Relaxed surfaces of VGa2Al (I-4m2)

Miller indices refer to the conventional cell with roughly a = 3.7 Å, c = 8.3 Å. A slab's termination, or an adsorbate's site, needn't be the most stable one. Unless it was free, the lattice is the bulk crystal's, which may come from another functional.

A (112) slab (4 Al, 8 Ga and 4 V atoms), relaxed in RPBE:
16
Lattice="5.0304 0 0 0 5.3287 0 0 0 21.3398" pbc="T T F"
Ga 0.003 2.68 6.981
Ga 2.54 1.26 7.178
Al 2.52 4.021 7.261
V 4.963 5.325 7.437
Al 1.074 1.354 9.484
V 3.606 2.673 9.496
Ga 1.055 3.988 9.518
Ga 3.545 0.014 9.581
V 2.221 0.009 11.843
Ga 4.772 1.324 11.822
Ga 2.282 2.678 11.759
Al 4.754 4.018 11.856
V 0.864 2.661 13.903
Al 3.307 1.357 14.079
Ga 3.287 3.924 14.162
Ga 0.794 0.016 14.359

A (112) slab with H added as an adsorbate (4 Al, 8 Ga, 1 H and 4 V atoms), relaxed in RPBE with the first 8 atoms held:
17
Lattice="5.0304 0 0 0 5.3287 0 0 0 21.3398" pbc="T T F"
Ga 0.003 2.68 5.731
Ga 2.54 1.26 5.928
Al 2.52 4.021 6.011
V 4.963 5.325 6.187
Al 1.074 1.354 8.234
V 3.606 2.673 8.246
Ga 3.545 0.014 8.331
Ga 1.055 3.988 8.268
Ga 4.765 1.325 10.536
Ga 2.258 2.68 10.511
V 2.208 0.013 10.636
Al 4.718 4.006 10.563
V 0.87 2.576 12.671
Al 3.321 1.379 12.795
Ga 3.266 3.956 12.921
Ga 0.665 5.249 13.054
H 1.803 1.664 13.901
